Relaxed structures from a DFT study of CCHCHCHO adsorbed on Ru(10-11)

They can include metastable forms and reference structures, such as a clean host or a free molecule. Learned potentials proposed many of the starting structures, and made any amorphous part.

A slab (C4H3ORu56), relaxed in rev-vdW-DF2 with the first 28 atoms held:
64
Lattice="9.7555 0 0 -4.8777 9.4871 0 0 0 22.5" pbc="T T F"
Ru 3.493 0 6
Ru 8.371 1.355 6
Ru 3.493 2.711 6
Ru -1.385 4.066 6
Ru 3.493 5.421 6
Ru -1.385 6.777 6
Ru 3.493 8.132 6
Ru 0.866 0 6.343
Ru 5.743 1.355 6.343
Ru 0.866 2.711 6.343
Ru 5.744 4.066 6.343
Ru 0.866 5.421 6.343
Ru 5.744 6.777 6.343
Ru 0.866 8.132 6.343
Ru 7.241 0 8.058
Ru 2.363 1.355 8.058
Ru 7.241 2.711 8.058
Ru 2.363 4.066 8.058
Ru -2.515 5.421 8.058
Ru 2.363 6.777 8.058
Ru -2.515 8.132 8.058
Ru 4.614 0 8.401
Ru -0.264 1.355 8.401
Ru 4.614 2.711 8.401
Ru -0.264 4.066 8.401
Ru 4.614 5.421 8.401
Ru -0.264 6.777 8.401
Ru 4.614 8.132 8.401
Ru 1.214 0.012 10.146
Ru 6.108 1.352 10.133
Ru 1.213 2.728 10.137
Ru 1.21 5.422 10.136
Ru 6.117 6.792 10.134
Ru 6.113 4.069 10.155
Ru 1.211 8.131 10.152
Ru 8.341 0.004 10.489
Ru 3.476 1.371 10.486
Ru 8.343 2.697 10.465
Ru 3.5 4.09 10.473
Ru -1.418 5.432 10.48
Ru 3.481 6.766 10.492
Ru -1.413 8.15 10.491
Ru 0.128 1.383 12.139
Ru 0.105 4.079 12.141
Ru 0.129 6.764 12.142
Ru 4.983 8.187 12.127
Ru 0.126 9.466 12.142
Ru 4.974 2.679 12.18
Ru 4.996 5.47 12.212
Ru 2.331 0.029 12.418
Ru 7.243 1.312 12.424
Ru 2.326 8.118 12.42
Ru 2.324 2.711 12.451
Ru 7.276 4.008 12.542
Ru 2.344 5.42 12.486
Ru -2.545 6.795 12.459
C 3.835 4.075 13.302
O 6.017 6.085 14.044
C 4.669 3.364 14.241
C 6.066 3.698 14.544
C 6.696 4.967 14.46
H 4.228 2.601 14.894
H -2.192 5.17 15.099
H 6.588 2.965 15.167

A slab (C4H3ORu56), relaxed in rev-vdW-DF2 with the first 28 atoms held:
64
Lattice="9.7555 0 0 -4.8777 9.4871 0 0 0 22.5" pbc="T T F"
Ru 3.493 0 6
Ru 8.371 1.355 6
Ru 3.493 2.711 6
Ru -1.385 4.066 6
Ru 3.493 5.421 6
Ru -1.385 6.777 6
Ru 3.493 8.132 6
Ru 0.866 0 6.343
Ru 5.743 1.355 6.343
Ru 0.866 2.711 6.343
Ru 5.744 4.066 6.343
Ru 0.866 5.421 6.343
Ru 5.744 6.777 6.343
Ru 0.866 8.132 6.343
Ru 7.241 0 8.058
Ru 2.363 1.355 8.058
Ru 7.241 2.711 8.058
Ru 2.363 4.066 8.058
Ru -2.515 5.421 8.058
Ru 2.363 6.777 8.058
Ru -2.515 8.132 8.058
Ru 4.614 0 8.401
Ru -0.264 1.355 8.401
Ru 4.614 2.711 8.401
Ru -0.264 4.066 8.401
Ru 4.614 5.421 8.401
Ru -0.264 6.777 8.401
Ru 4.614 8.132 8.401
Ru 1.209 0.015 10.146
Ru 6.11 1.354 10.144
Ru 1.225 2.71 10.138
Ru 6.12 4.086 10.144
Ru 1.209 5.423 10.146
Ru 1.236 8.132 10.115
Ru 6.096 6.784 10.156
Ru 3.476 1.352 10.448
Ru 8.349 0.008 10.484
Ru 8.33 2.722 10.495
Ru 3.494 4.068 10.486
Ru -1.413 5.43 10.496
Ru 3.469 6.777 10.485
Ru -1.409 8.141 10.491
Ru 0.13 1.366 12.148
Ru 4.997 2.713 12.132
Ru 0.147 4.068 12.136
Ru 5.022 5.452 12.145
Ru 0.122 6.766 12.136
Ru 5.007 8.164 12.15
Ru 0.108 9.466 12.161
Ru 2.343 5.424 12.413
Ru -2.546 6.811 12.428
Ru 2.324 8.106 12.409
Ru 2.371 0.006 12.509
Ru 7.255 1.317 12.543
Ru 2.344 2.725 12.451
Ru 7.279 4.077 12.54
C 3.841 1.362 13.312
C 4.767 2.034 14.193
C 6.113 1.459 14.472
O 7.148 3.65 14.469
C 7.246 2.317 14.598
H 6.18 0.472 14.946
H 4.432 2.846 14.852
H 8.154 1.959 15.104

A slab (C4H3ORu56), relaxed in rev-vdW-DF2 with the first 28 atoms held:
64
Lattice="9.7555 0 0 -4.8777 9.4871 0 0 0 22.5" pbc="T T F"
Ru 3.493 0 6
Ru 8.371 1.355 6
Ru 3.493 2.711 6
Ru -1.385 4.066 6
Ru 3.493 5.421 6
Ru -1.385 6.777 6
Ru 3.493 8.132 6
Ru 0.866 0 6.343
Ru 5.743 1.355 6.343
Ru 0.866 2.711 6.343
Ru 5.744 4.066 6.343
Ru 0.866 5.421 6.343
Ru 5.744 6.777 6.343
Ru 0.866 8.132 6.343
Ru 7.241 0 8.058
Ru 2.363 1.355 8.058
Ru 7.241 2.711 8.058
Ru 2.363 4.066 8.058
Ru -2.515 5.421 8.058
Ru 2.363 6.777 8.058
Ru -2.515 8.132 8.058
Ru 4.614 0 8.401
Ru -0.264 1.355 8.401
Ru 4.614 2.711 8.401
Ru -0.264 4.066 8.401
Ru 4.614 5.421 8.401
Ru -0.264 6.777 8.401
Ru 4.614 8.132 8.401
Ru 1.22 0.01 10.137
Ru 6.102 1.361 10.134
Ru 1.212 2.718 10.134
Ru 1.24 5.42 10.14
Ru 6.111 4.07 10.151
Ru 6.091 6.786 10.161
Ru 1.217 8.137 10.15
Ru 3.466 1.371 10.489
Ru 8.354 2.707 10.474
Ru 3.468 4.075 10.465
Ru -1.406 5.43 10.46
Ru 3.476 6.778 10.498
Ru -1.422 8.143 10.473
Ru 3.474 9.47 10.499
Ru 4.999 0.004 12.129
Ru 0.132 1.38 12.146
Ru 0.136 4.072 12.119
Ru 0.086 6.772 12.117
Ru 5.009 2.696 12.162
Ru 5.073 5.396 12.23
Ru 4.979 8.124 12.24
Ru 2.332 0.009 12.417
Ru 7.212 1.357 12.414
Ru 7.31 4.034 12.422
Ru -2.477 6.809 12.437
Ru 2.368 2.698 12.503
Ru 2.339 5.431 12.511
Ru 2.302 8.205 12.481
C 3.661 4.087 13.349
O 2.824 6.918 13.994
C 4.183 7.107 14.152
C 4.639 4.553 14.287
C 5.003 5.938 14.416
H 5.268 3.834 14.827
H 4.418 7.989 14.774
H 5.926 6.142 14.97

A slab (C4H3ORu56), relaxed in rev-vdW-DF2 with the first 28 atoms held:
64
Lattice="9.7555 0 0 -4.8777 9.4871 0 0 0 22.5" pbc="T T F"
Ru 3.493 0 6
Ru 8.371 1.355 6
Ru 3.493 2.711 6
Ru -1.385 4.066 6
Ru 3.493 5.421 6
Ru -1.385 6.777 6
Ru 3.493 8.132 6
Ru 0.866 0 6.343
Ru 5.743 1.355 6.343
Ru 0.866 2.711 6.343
Ru 5.744 4.066 6.343
Ru 0.866 5.421 6.343
Ru 5.744 6.777 6.343
Ru 0.866 8.132 6.343
Ru 7.241 0 8.058
Ru 2.363 1.355 8.058
Ru 7.241 2.711 8.058
Ru 2.363 4.066 8.058
Ru -2.515 5.421 8.058
Ru 2.363 6.777 8.058
Ru -2.515 8.132 8.058
Ru 4.614 0 8.401
Ru -0.264 1.355 8.401
Ru 4.614 2.711 8.401
Ru -0.264 4.066 8.401
Ru 4.614 5.421 8.401
Ru -0.264 6.777 8.401
Ru 4.614 8.132 8.401
Ru 1.228 2.726 10.141
Ru 1.236 5.424 10.111
Ru 1.221 8.136 10.147
Ru 1.225 0.002 10.154
Ru 6.101 1.366 10.153
Ru 6.101 4.069 10.16
Ru 6.113 6.791 10.184
Ru 8.355 2.691 10.449
Ru 8.351 0.014 10.487
Ru 3.479 1.376 10.507
Ru 3.485 4.059 10.481
Ru -1.402 5.436 10.479
Ru 3.467 6.789 10.47
Ru -1.393 8.162 10.455
Ru 0.144 1.37 12.143
Ru 0.127 4.069 12.127
Ru 0.137 6.784 12.133
Ru 4.996 8.17 12.148
Ru 0.122 9.47 12.14
Ru 5.02 2.702 12.247
Ru 5.028 5.447 12.206
Ru 7.259 1.306 12.42
Ru 2.323 2.701 12.446
Ru 2.339 8.143 12.416
Ru -2.538 9.472 12.428
Ru 7.333 4.014 12.486
Ru 2.288 5.446 12.472
Ru -2.51 6.822 12.54
C 6.398 5.425 13.69
O 3.711 4.951 13.862
C 3.968 3.604 14.027
C 5.327 3.243 14.394
C 6.408 4.248 14.487
H 3.151 3.057 14.564
H 5.442 2.347 15.01
H 7.134 4.126 15.3

A slab (C4H3ORu56), relaxed in rev-vdW-DF2 with the first 28 atoms held:
64
Lattice="9.7555 0 0 -4.8777 9.4871 0 0 0 22.5" pbc="T T F"
Ru 3.493 0 6
Ru 8.371 1.355 6
Ru 3.493 2.711 6
Ru -1.385 4.066 6
Ru 3.493 5.421 6
Ru -1.385 6.777 6
Ru 3.493 8.132 6
Ru 0.866 0 6.343
Ru 5.743 1.355 6.343
Ru 0.866 2.711 6.343
Ru 5.744 4.066 6.343
Ru 0.866 5.421 6.343
Ru 5.744 6.777 6.343
Ru 0.866 8.132 6.343
Ru 7.241 0 8.058
Ru 2.363 1.355 8.058
Ru 7.241 2.711 8.058
Ru 2.363 4.066 8.058
Ru -2.515 5.421 8.058
Ru 2.363 6.777 8.058
Ru -2.515 8.132 8.058
Ru 4.614 0 8.401
Ru -0.264 1.355 8.401
Ru 4.614 2.711 8.401
Ru -0.264 4.066 8.401
Ru 4.614 5.421 8.401
Ru -0.264 6.777 8.401
Ru 4.614 8.132 8.401
Ru 1.224 0.006 10.133
Ru 6.089 1.363 10.134
Ru 6.117 4.065 10.14
Ru 6.094 6.782 10.15
Ru 1.22 8.142 10.137
Ru 1.233 2.715 10.151
Ru 1.213 5.431 10.161
Ru 8.343 0.017 10.489
Ru 3.477 1.352 10.474
Ru 8.346 2.72 10.466
Ru 3.472 4.075 10.46
Ru -1.401 5.423 10.497
Ru 3.456 6.788 10.473
Ru -1.404 8.115 10.499
Ru 5.01 0.025 12.146
Ru 5.014 2.717 12.119
Ru 4.963 5.417 12.117
Ru 4.998 8.136 12.129
Ru 0.131 1.342 12.162
Ru 0.195 4.04 12.229
Ru 0.1 6.769 12.24
Ru 2.334 0.002 12.414
Ru 2.432 2.679 12.422
Ru 2.4 5.454 12.436
Ru 2.332 8.141 12.417
Ru 7.247 1.344 12.504
Ru 7.216 4.076 12.511
Ru -2.577 6.851 12.48
C -1.214 2.734 13.35
O -2.057 5.566 13.994
C -0.699 5.76 14.151
C -0.238 3.206 14.287
C 0.123 4.592 14.415
H 0.395 2.49 14.828
H -0.465 6.642 14.773
H 1.047 4.799 14.968
